Crystal record: Y3AuZn2AlGa2 (Amm2)

This crystal was modelled from Y3NiZn2Al3 (P-62m; itself a constructed crystal) by replacing Ni by Au, then replacing 66.7% of the Al by Ga in an ordered pattern.

How was it computed?
The geometry is from r2SCAN (VASP, 450 eV cutoff) under symmetry constraints. Values from PBEsol (VASP) and the machine-learned potential MACE-MPA-0 follow a separate relaxation.

Computing times, on virtual CPUs of a shared Intel Xeon server
Method | k-points | One run
r2SCAN (VASP) | 5×5×8 | 4.2 min on 4 CPUs
PBEsol (VASP) | 5×5×8 | 3.1 min on 1 CPU
MACE-MPA-0 | n/a | under 1 s on 1 CPU
One run is the wall time to compute the 9-atom cell from scratch, at fixed geometry with those k-points, plus any analysis of its bands, orbitals and charges, which differs between methods.

The density of states is a broadened average over interpolated bands, and can be 20% or more from the value at the Fermi level itself.

Where are the atoms?
data_Y3AuZn2AlGa2
_symmetry_space_group_name_H-M 'Amm2'
_symmetry_Int_Tables_number 38
_cell_length_a 4.256
_cell_length_b 12.192
_cell_length_c 6.962
_cell_angle_alpha 90
_cell_angle_beta 90
_cell_angle_gamma 90
loop_
_atom_site_label
_atom_site_fract_x
_atom_site_fract_y
_atom_site_fract_z
Al1 0.5 0 0.762
Ga1 0.5 0.1269 0.1228
Au1 0 0 0.992
Zn1 0.5 0.3362 0.0014
Y1 0 0 0.417
Y2 0 0.2886 0.2904

What is known of its stability?
At 0 K, MACE-MPA-0 finds no imaginary vibration in a supercell of 18 atoms. Its r2SCAN energy of mixing from Y3AuZn2Al3 and Y3AuZn2Ga3 in the P-62m structure is −4 meV/atom.

What does the calculation predict?
Property | Method and value
Formation energy (eV/atom) | r2SCAN gives −0.667, PBEsol gives −0.631, MACE-MPA-0 gives −0.602
Volume per atom (Å³) | r2SCAN gives 20.07, PBEsol gives 19.53, MACE-MPA-0 gives 20.60
Bulk modulus (GPa) | MACE-MPA-0 gives 79
Density of states within 0.4 eV of E_F (states/eV per atom) | r2SCAN gives 0.43, PBEsol gives 0.47

It has no band gap in r2SCAN.